Relaxed structures from a DFT study of PhSH adsorbed on bare TiN(100)

They can include metastable forms and reference structures, such as a clean host or a free molecule. Learned potentials proposed many of the starting structures, and made any amorphous part.

A slab (C6H6N52STi52), relaxed in r2SCAN+rVV10 with the first 52 atoms held:
117
Lattice="10.77 0 0 0 10.77 0 0 0 27" pbc="T T F"
N 0 0 5
Ti 2.071 0.414 5
N 4.142 0.828 5
Ti 6.213 1.243 5
N 8.285 1.657 5
Ti 10.356 2.071 5
N 1.657 2.485 5
Ti 3.728 2.9 5
N 5.799 3.314 5
Ti 7.87 3.728 5
N 9.941 4.142 5
Ti 1.243 4.557 5
N 3.314 4.971 5
Ti 5.385 5.385 5
N 7.456 5.799 5
Ti 9.527 6.213 5
N 0.828 6.628 5
Ti 2.9 7.042 5
N 4.971 7.456 5
Ti 7.042 7.87 5
N 9.113 8.285 5
Ti 0.414 8.699 5
N 2.485 9.113 5
Ti 4.557 9.527 5
N 6.628 9.941 5
Ti 8.699 10.356 5
Ti 0 0 7.112
N 2.071 0.414 7.112
Ti 4.142 0.828 7.112
N 6.213 1.243 7.112
Ti 8.285 1.657 7.112
N 10.356 2.071 7.112
Ti 1.657 2.485 7.112
N 3.728 2.9 7.112
Ti 5.799 3.314 7.112
N 7.87 3.728 7.112
Ti 9.941 4.142 7.112
N 1.243 4.557 7.112
Ti 3.314 4.971 7.112
N 5.385 5.385 7.112
Ti 7.456 5.799 7.112
N 9.527 6.213 7.112
Ti 0.828 6.628 7.112
N 2.9 7.042 7.112
Ti 4.971 7.456 7.112
N 7.042 7.87 7.112
Ti 9.113 8.285 7.112
N 0.414 8.699 7.112
Ti 2.485 9.113 7.112
N 4.557 9.527 7.112
Ti 6.628 9.941 7.112
N 8.699 10.356 7.112
Ti 2.069 0.413 9.222
N 4.141 0.828 9.238
Ti 6.214 1.243 9.221
N 8.287 1.657 9.238
Ti 10.357 2.071 9.222
N 1.656 2.487 9.241
Ti 3.728 2.899 9.221
N 5.8 3.315 9.238
Ti 7.871 3.729 9.22
N 9.941 4.144 9.242
Ti 1.239 4.569 9.231
N 3.312 4.971 9.241
Ti 5.382 5.385 9.218
N 7.458 5.8 9.24
Ti 9.54 6.221 9.239
N 0.828 6.628 9.234
Ti 2.884 7.039 9.233
N 4.968 7.456 9.241
Ti 7.048 7.87 9.223
N 9.114 8.284 9.24
Ti 0.41 8.688 9.229
N 2.484 9.112 9.238
Ti 4.559 9.528 9.217
N 6.629 9.941 9.237
Ti 8.704 10.352 9.224
N 0.001 10.768 9.242
Ti 4.143 0.83 11.229
Ti 8.287 1.654 11.227
Ti 1.655 2.484 11.23
Ti 5.801 3.314 11.229
Ti 9.939 4.138 11.232
Ti 3.316 4.968 11.231
Ti 7.454 5.799 11.228
Ti 4.971 7.456 11.228
Ti 2.491 9.119 11.222
Ti 6.625 9.942 11.226
Ti 0.001 10.768 11.246
Ti 0.826 6.63 11.289
Ti 9.102 8.294 11.254
N 0.415 8.706 11.329
N 8.698 10.36 11.347
N 2.075 0.415 11.389
N 6.215 1.243 11.388
N 10.354 2.073 11.387
N 3.73 2.899 11.384
N 7.868 3.727 11.384
N 1.244 4.546 11.382
N 5.384 5.383 11.384
N 9.514 6.206 11.384
N 2.909 7.047 11.385
N 7.034 7.869 11.383
N 4.558 9.529 11.386
S 0.718 6.768 13.996
H 8.69 7.18 14.154
H 1.93 7.305 14.235
C 9.163 8.152 14.238
C 10.556 8.253 14.239
H 1.476 9.592 14.339
H 7.305 9.209 14.395
C 8.386 9.302 14.385
C 0.395 9.504 14.357
C 8.989 10.546 14.524
C 10.378 10.643 14.497
H 8.385 0.669 14.634
H 0.088 0.841 14.589

A slab (C6H6N52STi52), relaxed in r2SCAN+rVV10 with the first 52 atoms held:
117
Lattice="10.77 0 0 0 10.77 0 0 0 27" pbc="T T F"
N 0 0 5
Ti 2.071 0.414 5
N 4.142 0.828 5
Ti 6.213 1.243 5
N 8.285 1.657 5
Ti 10.356 2.071 5
N 1.657 2.485 5
Ti 3.728 2.9 5
N 5.799 3.314 5
Ti 7.87 3.728 5
N 9.941 4.142 5
Ti 1.243 4.557 5
N 3.314 4.971 5
Ti 5.385 5.385 5
N 7.456 5.799 5
Ti 9.527 6.213 5
N 0.828 6.628 5
Ti 2.9 7.042 5
N 4.971 7.456 5
Ti 7.042 7.87 5
N 9.113 8.285 5
Ti 0.414 8.699 5
N 2.485 9.113 5
Ti 4.557 9.527 5
N 6.628 9.941 5
Ti 8.699 10.356 5
Ti 0 0 7.112
N 2.071 0.414 7.112
Ti 4.142 0.828 7.112
N 6.213 1.243 7.112
Ti 8.285 1.657 7.112
N 10.356 2.071 7.112
Ti 1.657 2.485 7.112
N 3.728 2.9 7.112
Ti 5.799 3.314 7.112
N 7.87 3.728 7.112
Ti 9.941 4.142 7.112
N 1.243 4.557 7.112
Ti 3.314 4.971 7.112
N 5.385 5.385 7.112
Ti 7.456 5.799 7.112
N 9.527 6.213 7.112
Ti 0.828 6.628 7.112
N 2.9 7.042 7.112
Ti 4.971 7.456 7.112
N 7.042 7.87 7.112
Ti 9.113 8.285 7.112
N 0.414 8.699 7.112
Ti 2.485 9.113 7.112
N 4.557 9.527 7.112
Ti 6.628 9.941 7.112
N 8.699 10.356 7.112
N 0 0.001 9.234
Ti 2.055 0.415 9.239
N 4.138 0.827 9.24
Ti 6.213 1.243 9.216
N 8.286 1.657 9.238
Ti 10.364 2.063 9.229
N 1.657 2.484 9.241
Ti 3.724 2.898 9.226
N 5.799 3.313 9.239
Ti 7.873 3.73 9.225
N 9.942 4.14 9.242
Ti 1.24 4.548 9.222
N 3.313 4.97 9.238
Ti 5.387 5.385 9.22
N 7.457 5.8 9.239
Ti 9.527 6.213 9.222
N 0.827 6.629 9.239
Ti 2.898 7.041 9.221
N 4.97 7.457 9.238
Ti 7.042 7.87 9.221
N 9.114 8.285 9.241
Ti 0.412 8.713 9.23
N 2.483 9.114 9.241
Ti 4.552 9.527 9.218
N 6.63 9.942 9.241
Ti 8.714 10.359 9.232
Ti 4.144 0.826 11.228
Ti 8.278 1.66 11.223
Ti 5.797 3.313 11.229
Ti 9.942 4.14 11.247
Ti 3.313 4.973 11.226
Ti 7.457 5.797 11.23
Ti 0.827 6.625 11.226
Ti 4.972 7.456 11.229
Ti 9.111 8.28 11.23
Ti 2.488 9.107 11.232
Ti 6.626 9.943 11.229
Ti -0.001 0 11.289
N 10.352 2.076 11.331
Ti 1.662 2.498 11.254
N 1.243 4.56 11.348
N 2.085 0.413 11.385
N 6.212 1.243 11.385
N 3.735 2.902 11.385
N 7.866 3.728 11.387
N 5.385 5.385 11.385
N 9.524 6.216 11.387
N 2.9 7.04 11.387
N 7.04 7.869 11.384
N 0.417 8.687 11.381
N 4.558 9.525 11.384
N 8.687 10.355 11.384
S 0.054 0.11 13.992
H 9.502 0.072 14.246
H 2.408 1.671 14.206
C 0.262 1.848 14.257
C 1.565 2.35 14.273
H 8.931 2.338 14.321
C 9.946 2.72 14.351
C 1.777 3.721 14.409
H 2.793 4.099 14.432
C 10.171 4.088 14.477
C 0.698 4.592 14.516
H 9.323 4.761 14.55
H 0.865 5.658 14.615

A slab (C6H6N52STi52), relaxed in r2SCAN+rVV10 with the first 52 atoms held:
117
Lattice="10.77 0 0 0 10.77 0 0 0 27" pbc="T T F"
N 0 0 5
Ti 2.071 0.414 5
N 4.142 0.828 5
Ti 6.213 1.243 5
N 8.285 1.657 5
Ti 10.356 2.071 5
N 1.657 2.485 5
Ti 3.728 2.9 5
N 5.799 3.314 5
Ti 7.87 3.728 5
N 9.941 4.142 5
Ti 1.243 4.557 5
N 3.314 4.971 5
Ti 5.385 5.385 5
N 7.456 5.799 5
Ti 9.527 6.213 5
N 0.828 6.628 5
Ti 2.9 7.042 5
N 4.971 7.456 5
Ti 7.042 7.87 5
N 9.113 8.285 5
Ti 0.414 8.699 5
N 2.485 9.113 5
Ti 4.557 9.527 5
N 6.628 9.941 5
Ti 8.699 10.356 5
Ti 0 0 7.112
N 2.071 0.414 7.112
Ti 4.142 0.828 7.112
N 6.213 1.243 7.112
Ti 8.285 1.657 7.112
N 10.356 2.071 7.112
Ti 1.657 2.485 7.112
N 3.728 2.9 7.112
Ti 5.799 3.314 7.112
N 7.87 3.728 7.112
Ti 9.941 4.142 7.112
N 1.243 4.557 7.112
Ti 3.314 4.971 7.112
N 5.385 5.385 7.112
Ti 7.456 5.799 7.112
N 9.527 6.213 7.112
Ti 0.828 6.628 7.112
N 2.9 7.042 7.112
Ti 4.971 7.456 7.112
N 7.042 7.87 7.112
Ti 9.113 8.285 7.112
N 0.414 8.699 7.112
Ti 2.485 9.113 7.112
N 4.557 9.527 7.112
Ti 6.628 9.941 7.112
N 8.699 10.356 7.112
Ti 2.056 0.412 9.232
N 4.14 0.827 9.241
Ti 6.218 1.244 9.218
N 8.287 1.656 9.241
Ti 10.358 2.057 9.23
N 1.656 2.484 9.242
Ti 3.728 2.9 9.221
N 5.8 3.313 9.239
Ti 7.872 3.729 9.221
N 9.943 4.141 9.239
Ti 1.243 4.556 9.222
N 3.312 4.97 9.239
Ti 5.383 5.385 9.22
N 7.457 5.8 9.238
Ti 9.53 6.222 9.222
N 0.828 6.63 9.242
Ti 2.897 7.04 9.224
N 4.971 7.457 9.239
Ti 7.046 7.872 9.226
N 9.113 8.286 9.24
Ti 0.406 8.707 9.229
N 2.484 9.113 9.238
Ti 4.558 9.527 9.215
N 6.632 9.943 9.24
Ti 8.715 10.354 9.239
N 0 10.768 9.234
Ti 4.144 0.827 11.229
Ti 8.283 1.662 11.232
Ti 1.658 2.489 11.231
Ti 5.798 3.314 11.229
Ti 9.943 4.144 11.226
Ti 3.312 4.973 11.231
Ti 7.457 5.796 11.226
Ti 0.827 6.63 11.246
Ti 4.973 7.457 11.229
Ti 2.493 9.11 11.222
Ti 6.626 9.944 11.228
N 9.528 6.21 11.348
Ti 9.107 8.272 11.255
N 0.418 8.693 11.33
Ti 0.001 10.768 11.289
N 2.083 0.414 11.384
N 6.212 1.244 11.384
N 10.353 2.082 11.381
N 3.73 2.9 11.384
N 7.87 3.73 11.388
N 1.245 4.554 11.387
N 5.385 5.384 11.386
N 2.903 7.042 11.388
N 7.035 7.869 11.384
N 4.558 9.527 11.385
N 8.685 10.357 11.385
S 10.733 10.62 13.995
C 9.143 8.433 14.249
C 10.463 8.889 14.246
H 8.326 9.141 14.17
H 1.289 10.608 14.231
H 1.776 8.325 14.336
H 7.853 6.729 14.407
C 8.883 7.07 14.393
C 0.747 7.98 14.357
C 9.929 6.163 14.522
C 0.473 6.621 14.492
H 9.725 5.105 14.629
H 1.296 5.92 14.578

A slab (C6H6N52STi52), relaxed in r2SCAN+rVV10 with the first 52 atoms held:
117
Lattice="10.77 0 0 0 10.77 0 0 0 27" pbc="T T F"
N 0 0 5
Ti 2.071 0.414 5
N 4.142 0.828 5
Ti 6.213 1.243 5
N 8.285 1.657 5
Ti 10.356 2.071 5
N 1.657 2.485 5
Ti 3.728 2.9 5
N 5.799 3.314 5
Ti 7.87 3.728 5
N 9.941 4.142 5
Ti 1.243 4.557 5
N 3.314 4.971 5
Ti 5.385 5.385 5
N 7.456 5.799 5
Ti 9.527 6.213 5
N 0.828 6.628 5
Ti 2.9 7.042 5
N 4.971 7.456 5
Ti 7.042 7.87 5
N 9.113 8.285 5
Ti 0.414 8.699 5
N 2.485 9.113 5
Ti 4.557 9.527 5
N 6.628 9.941 5
Ti 8.699 10.356 5
Ti 0 0 7.112
N 2.071 0.414 7.112
Ti 4.142 0.828 7.112
N 6.213 1.243 7.112
Ti 8.285 1.657 7.112
N 10.356 2.071 7.112
Ti 1.657 2.485 7.112
N 3.728 2.9 7.112
Ti 5.799 3.314 7.112
N 7.87 3.728 7.112
Ti 9.941 4.142 7.112
N 1.243 4.557 7.112
Ti 3.314 4.971 7.112
N 5.385 5.385 7.112
Ti 7.456 5.799 7.112
N 9.527 6.213 7.112
Ti 0.828 6.628 7.112
N 2.9 7.042 7.112
Ti 4.971 7.456 7.112
N 7.042 7.87 7.112
Ti 9.113 8.285 7.112
N 0.414 8.699 7.112
Ti 2.485 9.113 7.112
N 4.557 9.527 7.112
Ti 6.628 9.941 7.112
N 8.699 10.356 7.112
N 0.002 0 9.242
Ti 2.07 0.399 9.235
N 4.142 0.826 9.241
Ti 6.215 1.241 9.22
N 8.285 1.656 9.238
Ti 10.357 2.068 9.225
N 1.658 2.481 9.241
Ti 3.729 2.896 9.218
N 5.799 3.313 9.238
Ti 7.87 3.73 9.219
N 9.942 4.142 9.239
Ti 1.242 4.557 9.216
N 3.313 4.973 9.239
Ti 5.384 5.386 9.221
N 7.455 5.801 9.239
Ti 9.525 6.216 9.225
N 0.828 6.629 9.239
Ti 2.897 7.056 9.229
N 4.97 7.456 9.241
Ti 7.042 7.87 9.222
N 9.115 8.285 9.242
Ti 0.423 8.706 9.233
N 2.484 9.114 9.234
Ti 4.541 9.523 9.233
N 6.626 9.94 9.239
Ti 8.707 10.352 9.222
Ti 4.148 0.832 11.228
Ti 8.282 1.656 11.226
Ti 1.659 2.488 11.228
Ti 5.799 3.315 11.229
Ti 9.942 4.14 11.229
Ti 3.313 4.97 11.228
Ti 7.458 5.801 11.23
Ti 0.825 6.62 11.225
Ti 4.973 7.454 11.232
Ti 9.115 8.285 11.249
Ti 6.629 9.94 11.227
Ti 10.76 0.004 11.254
N 0.408 8.695 11.335
Ti 2.482 9.106 11.29
N 8.694 10.356 11.348
N 2.072 0.426 11.381
N 6.216 1.243 11.387
N 10.354 2.076 11.387
N 3.73 2.9 11.385
N 7.87 3.728 11.385
N 1.242 4.555 11.385
N 5.386 5.383 11.383
N 9.527 6.209 11.386
N 2.902 7.028 11.374
N 7.04 7.867 11.387
N 4.568 9.531 11.388
S 2.403 9.069 13.994
H 0.754 0.728 14.201
H 2.797 10.334 14.238
H 0.286 7.226 14.34
C 0.675 9.344 14.265
C 0.117 10.624 14.276
C 9.508 0.003 14.413
H 9.084 1.001 14.44
C 10.623 8.221 14.352
C 9.243 8.382 14.448
H 8.609 7.505 14.508
C 8.683 9.656 14.494
H 7.609 9.774 14.581

A slab (C6H6N52STi52), relaxed in rev-vdW-DF2 with the first 52 atoms held:
117
Lattice="10.7851 0 0 0 10.7851 0 0 0 27.0378" pbc="T T F"
N 0 0 5.007
Ti 2.074 0.415 5.007
N 4.148 0.829 5.007
Ti 6.222 1.245 5.007
N 8.297 1.659 5.007
Ti 10.37 2.074 5.007
N 1.659 2.489 5.007
Ti 3.733 2.904 5.007
N 5.807 3.319 5.007
Ti 7.881 3.733 5.007
N 9.955 4.148 5.007
Ti 1.245 4.563 5.007
N 3.319 4.978 5.007
Ti 5.393 5.393 5.007
N 7.466 5.807 5.007
Ti 9.54 6.222 5.007
N 0.829 6.637 5.007
Ti 2.904 7.052 5.007
N 4.978 7.466 5.007
Ti 7.052 7.881 5.007
N 9.126 8.297 5.007
Ti 0.415 8.711 5.007
N 2.489 9.126 5.007
Ti 4.563 9.54 5.007
N 6.637 9.955 5.007
Ti 8.711 10.37 5.007
Ti 0 0 7.122
N 2.074 0.415 7.122
Ti 4.148 0.829 7.122
N 6.222 1.245 7.122
Ti 8.297 1.659 7.122
N 10.37 2.074 7.122
Ti 1.659 2.489 7.122
N 3.733 2.904 7.122
Ti 5.807 3.319 7.122
N 7.881 3.733 7.122
Ti 9.955 4.148 7.122
N 1.245 4.563 7.122
Ti 3.319 4.978 7.122
N 5.393 5.393 7.122
Ti 7.466 5.807 7.122
N 9.54 6.222 7.122
Ti 0.829 6.637 7.122
N 2.904 7.052 7.122
Ti 4.978 7.466 7.122
N 7.052 7.881 7.122
Ti 9.126 8.297 7.122
N 0.415 8.711 7.122
Ti 2.489 9.126 7.122
N 4.563 9.54 7.122
Ti 6.637 9.955 7.122
N 8.711 10.37 7.122
Ti 2.072 0.413 9.23
Ti 6.223 1.244 9.23
Ti 10.371 2.074 9.23
Ti 3.733 2.902 9.23
Ti 7.882 3.734 9.229
Ti 1.241 4.576 9.24
Ti 5.39 5.393 9.227
Ti 9.554 6.229 9.248
N 0.829 6.637 9.245
Ti 2.888 7.049 9.241
Ti 7.058 7.881 9.232
Ti 0.411 8.699 9.239
Ti 4.565 9.541 9.227
Ti 8.714 10.366 9.234
N 4.147 0.829 9.252
N 8.298 1.659 9.251
N 1.658 2.491 9.254
N 5.808 3.319 9.252
N 9.955 4.149 9.255
N 3.316 4.977 9.254
N 7.469 5.808 9.253
N 4.975 7.466 9.254
N 9.127 8.296 9.252
N 2.488 9.125 9.251
N 6.638 9.954 9.25
N 0.001 10.782 9.254
Ti 4.149 0.831 11.245
Ti 8.298 1.656 11.242
Ti 1.657 2.487 11.245
Ti 5.809 3.318 11.244
Ti 9.953 4.143 11.246
Ti 3.321 4.974 11.245
Ti 7.465 5.805 11.242
Ti 4.978 7.466 11.244
Ti 2.495 9.132 11.237
Ti 6.635 9.955 11.241
Ti 0.829 6.638 11.3
Ti 9.115 8.303 11.266
Ti 0.001 10.783 11.255
N 2.077 0.415 11.403
N 6.223 1.244 11.402
N 10.369 2.074 11.401
N 3.735 2.903 11.397
N 7.879 3.732 11.398
N 1.246 4.553 11.397
N 5.392 5.39 11.398
N 9.529 6.215 11.399
N 2.913 7.056 11.399
N 7.044 7.879 11.396
N 0.415 8.719 11.353
N 4.564 9.542 11.4
N 8.711 10.373 11.372
S 0.746 6.759 14.008
H 8.709 7.059 14.136
H 1.948 7.354 14.229
C 9.144 8.052 14.261
C 10.537 8.209 14.284
H 7.233 9.03 14.433
C 8.317 9.167 14.443
C 0.311 9.482 14.462
H 1.395 9.615 14.463
C 8.87 10.432 14.644
C 10.258 10.586 14.642
H 8.221 0.514 14.784
H 10.7 0.79 14.783

A slab (C6H6N52STi52), relaxed in vdW-DF2 with the first 52 atoms held:
117
Lattice="11.0371 0 0 0 11.0371 0 0 0 27.6696" pbc="T T F"
N 0 0 5.124
Ti 2.122 0.424 5.124
N 4.245 0.849 5.124
Ti 6.367 1.274 5.124
N 8.491 1.698 5.124
Ti 10.613 2.122 5.124
N 1.698 2.547 5.124
Ti 3.821 2.972 5.124
N 5.943 3.396 5.124
Ti 8.065 3.821 5.124
N 10.188 4.245 5.124
Ti 1.274 4.67 5.124
N 3.396 5.094 5.124
Ti 5.519 5.519 5.124
N 7.641 5.943 5.124
Ti 9.763 6.367 5.124
N 0.849 6.792 5.124
Ti 2.972 7.217 5.124
N 5.094 7.641 5.124
Ti 7.217 8.065 5.124
N 9.339 8.491 5.124
Ti 0.424 8.915 5.124
N 2.547 9.339 5.124
Ti 4.67 9.763 5.124
N 6.792 10.188 5.124
Ti 8.915 10.613 5.124
Ti 0 0 7.288
N 2.122 0.424 7.288
Ti 4.245 0.849 7.288
N 6.367 1.274 7.288
Ti 8.491 1.698 7.288
N 10.613 2.122 7.288
Ti 1.698 2.547 7.288
N 3.821 2.972 7.288
Ti 5.943 3.396 7.288
N 8.065 3.821 7.288
Ti 10.188 4.245 7.288
N 1.274 4.67 7.288
Ti 3.396 5.094 7.288
N 5.519 5.519 7.288
Ti 7.641 5.943 7.288
N 9.763 6.367 7.288
Ti 0.849 6.792 7.288
N 2.972 7.217 7.288
Ti 5.094 7.641 7.288
N 7.217 8.065 7.288
Ti 9.339 8.491 7.288
N 0.424 8.915 7.288
Ti 2.547 9.339 7.288
N 4.67 9.763 7.288
Ti 6.792 10.188 7.288
N 8.915 10.613 7.288
Ti 2.121 0.423 9.446
Ti 6.368 1.274 9.447
Ti 10.613 2.124 9.446
Ti 3.82 2.97 9.447
Ti 8.066 3.821 9.446
Ti 5.515 5.519 9.444
Ti 7.223 8.065 9.449
Ti 4.672 9.764 9.444
N 4.244 0.849 9.479
N 8.491 1.698 9.478
N 1.697 2.549 9.482
N 5.943 3.397 9.479
N 10.188 4.246 9.482
Ti 1.27 4.686 9.462
N 3.394 5.094 9.482
N 7.643 5.944 9.48
Ti 9.781 6.375 9.468
N 0.849 6.792 9.473
Ti 2.952 7.213 9.463
N 5.091 7.64 9.483
N 9.34 8.49 9.474
Ti 0.422 8.898 9.463
N 2.547 9.338 9.478
N 6.792 10.187 9.477
Ti 8.917 10.61 9.452
N 0.001 11.035 9.479
Ti 0.002 -0.001 11.516
Ti 4.244 0.853 11.515
Ti 8.491 1.694 11.513
Ti 1.695 2.546 11.516
Ti 5.946 3.396 11.515
Ti 10.183 4.237 11.516
Ti 3.403 5.088 11.516
Ti 7.639 5.941 11.511
Ti 5.094 7.64 11.515
Ti 9.325 8.498 11.522
Ti 2.556 9.348 11.507
Ti 6.786 10.189 11.511
Ti 0.85 6.793 11.578
N 0.423 8.925 11.623
N 8.913 10.614 11.64
N 2.124 0.424 11.657
N 6.368 1.273 11.655
N 10.611 2.122 11.656
N 3.822 2.971 11.653
N 8.063 3.818 11.654
N 1.275 4.659 11.653
N 5.518 5.516 11.653
N 9.751 6.362 11.655
N 2.982 7.221 11.656
N 7.211 8.065 11.653
N 4.67 9.766 11.655
S 0.78 6.858 14.424
H 8.977 7.135 14.609
H 1.974 7.447 14.663
C 9.398 8.118 14.776
C 10.792 8.297 14.787
H 7.481 9.066 14.988
C 8.554 9.215 15.002
C 0.296 9.572 15.016
H 1.369 9.722 15.01
C 9.09 10.484 15.239
C 10.48 10.658 15.243
H 8.435 0.293 15.406
H 10.905 0.602 15.417
